Relaxed surfaces of Cr2Ni8O11 (P-3)

Miller indices refer to the conventional cell with roughly a = 5.1 Å, c = 26.2 Å. A slab's termination, or an adsorbate's site, needn't be the most stable one. Unless it was free, the lattice is the bulk crystal's, which may come from another functional.

A (0001) slab (6 Cr, 24 Ni and 33 O atoms), relaxed in r2SCAN+U:
63
Lattice="5.0897 0 0 -2.5448 4.4078 0 0 0 40.0514" pbc="T T F"
Cr 0 2.939 7.676
O 3.421 0.059 8.065
O 0.886 1.416 8.065
O 3.328 2.933 8.065
Cr 0 0 9.117
Cr 2.545 1.469 9.136
O 1.621 0.121 10.323
O 4.174 1.343 10.323
O 1.839 2.944 10.323
Ni 0.823 1.508 11.524
Ni -1.651 2.941 11.524
Ni 0.828 4.367 11.524
O 0 0 12.742
O 2.545 1.469 12.742
O 0 2.939 12.746
Ni 1.693 0.006 13.957
Ni 4.237 1.463 13.957
Ni 1.704 2.938 13.957
O 0.847 1.471 15.171
O -1.695 2.939 15.171
O 0.848 4.406 15.171
Ni 0 0 16.385
Ni 2.545 1.469 16.385
Ni 0 2.939 16.384
O 1.696 0 17.599
O -0.848 1.469 17.599
O 1.697 2.939 17.599
Ni 3.393 0 18.813
Ni 0.848 1.469 18.813
Ni -1.697 2.939 18.813
O 0 0 20.028
O 2.545 1.469 20.028
O 0 2.939 20.027
Ni 1.697 0 21.242
Ni -0.848 1.469 21.242
Ni 1.697 2.938 21.242
O 3.393 0 22.456
O 0.848 1.469 22.456
O -1.696 2.939 22.456
Ni 0 0 23.67
Ni 2.545 1.469 23.671
Ni 0 2.939 23.67
O 1.697 0.002 24.884
O 4.24 1.469 24.884
O 1.697 2.937 24.884
Ni 0.841 1.47 26.099
Ni -1.693 2.944 26.099
Ni 0.851 4.401 26.099
O 0 0 27.313
O 2.545 1.469 27.309
O 0 2.939 27.314
Ni 1.717 0.041 28.531
Ni 4.196 1.467 28.531
Ni 1.722 2.9 28.531
O 0.706 1.464 29.732
O -1.63 3.065 29.732
O 0.924 4.287 29.732
Cr 0 0 30.938
Cr 0 2.939 30.92
O -0.784 1.475 31.991
O 1.659 2.992 31.991
O -0.876 4.349 31.991
Cr 2.545 1.469 32.379
